Relaxed structures: In0.1875Ga0.8125N/GaN on In0.1875Ga0.8125N(10−10)

Each layer is strained to the substrate's lattice, and an alloy is one quasirandom cell.

A superlattice of the two layers (Ga58In6N64), relaxed in r2SCAN:
128
Lattice="10.562 0 0 0 6.5 0 0 0 22.1463" pbc="T T T"
N 0.54 1.606 0.79
N 0.54 4.894 0.79
Ga 4.045 1.611 0.913
Ga 9.18 1.615 0.941
Ga 4.045 4.889 0.913
Ga 9.18 4.886 0.941
N 6.006 1.625 0.976
N 6.006 4.875 0.976
N 3.423 3.25 1.723
In 1.293 3.25 1.837
In 1.347 0 1.866
N 3.49 0 1.895
Ga 6.606 0 1.917
N 8.578 0 1.912
Ga 6.654 3.25 1.893
N 8.619 3.25 1.897
Ga 3.992 0 3.797
N 5.968 0 3.789
Ga 9.227 0 3.778
In 3.99 3.25 3.758
N 6.119 3.25 3.772
Ga 9.228 3.25 3.783
N 0.613 0 3.854
N 0.642 3.25 3.861
Ga 1.28 1.609 4.721
Ga 6.652 1.615 4.697
N 8.594 1.619 4.691
Ga 1.28 4.891 4.721
Ga 6.652 4.885 4.697
N 8.594 4.881 4.691
N 3.256 1.531 4.756
N 3.256 4.969 4.756
N 0.545 1.638 6.482
Ga 4.044 1.614 6.546
N 0.545 4.862 6.482
Ga 4.044 4.886 6.546
N 6.009 1.622 6.557
Ga 9.189 1.632 6.558
N 6.009 4.878 6.557
Ga 9.189 4.868 6.558
N 3.431 0 7.403
In 1.304 0 7.53
Ga 6.653 0 7.49
N 8.616 0 7.508
In 1.353 3.25 7.541
Ga 6.603 3.25 7.504
N 3.496 3.25 7.498
N 8.574 3.25 7.514
In 4.002 0 9.427
N 6.129 0 9.371
Ga 9.215 0 9.398
Ga 3.996 3.25 9.4
N 5.971 3.25 9.377
Ga 9.214 3.25 9.383
N 0.596 3.25 9.53
N 0.626 0 9.555
Ga 6.644 1.639 10.299
N 8.597 1.633 10.301
Ga 6.644 4.861 10.299
N 8.597 4.867 10.301
Ga 1.277 1.647 10.395
N 3.241 1.738 10.364
N 3.241 4.762 10.364
Ga 1.277 4.853 10.395
N 5.929 1.627 12.133
N 5.929 4.873 12.133
N 0.64 1.628 12.224
Ga 3.945 1.65 12.174
Ga 9.232 1.628 12.155
N 0.64 4.872 12.224
Ga 3.945 4.85 12.174
Ga 9.232 4.872 12.155
N 3.291 0 13.037
Ga 6.584 0 13.037
N 8.563 0 13.034
Ga 6.587 3.25 13.043
N 8.563 3.25 13.04
Ga 1.308 0 13.08
Ga 1.308 3.25 13.094
N 3.286 3.25 13.088
N 0.643 0 14.909
Ga 3.949 0 14.884
N 5.927 0 14.883
Ga 9.225 0 14.88
N 0.639 3.25 14.917
N 5.93 3.25 14.889
Ga 3.952 3.25 14.909
Ga 9.224 3.25 14.885
Ga 1.306 1.624 15.785
N 3.287 1.621 15.78
Ga 6.588 1.624 15.783
N 8.564 1.624 15.77
Ga 1.306 4.875 15.785
N 3.287 4.879 15.78
Ga 6.588 4.876 15.783
N 8.564 4.876 15.77
N 0.642 1.626 17.611
Ga 3.951 1.624 17.617
N 5.929 1.625 17.626
Ga 9.226 1.625 17.613
N 0.642 4.874 17.611
Ga 3.951 4.876 17.617
N 5.929 4.875 17.626
Ga 9.226 4.875 17.613
Ga 1.307 0 18.48
N 3.287 0 18.496
Ga 6.589 0 18.52
N 8.565 0 18.503
Ga 1.307 3.25 18.485
Ga 6.587 3.25 18.523
N 3.289 3.25 18.506
N 8.565 3.25 18.506
N 0.646 0 20.297
Ga 3.949 0 20.333
Ga 9.232 0 20.343
N 0.651 3.25 20.307
Ga 9.233 3.25 20.348
N 5.925 0 20.365
N 5.922 3.25 20.369
Ga 3.944 3.25 20.353
Ga 1.302 1.62 21.18
N 3.294 1.611 21.241
N 8.557 1.624 21.234
Ga 1.302 4.88 21.18
N 3.294 4.889 21.241
N 8.557 4.876 21.234
Ga 6.596 1.624 21.253
Ga 6.596 4.876 21.253
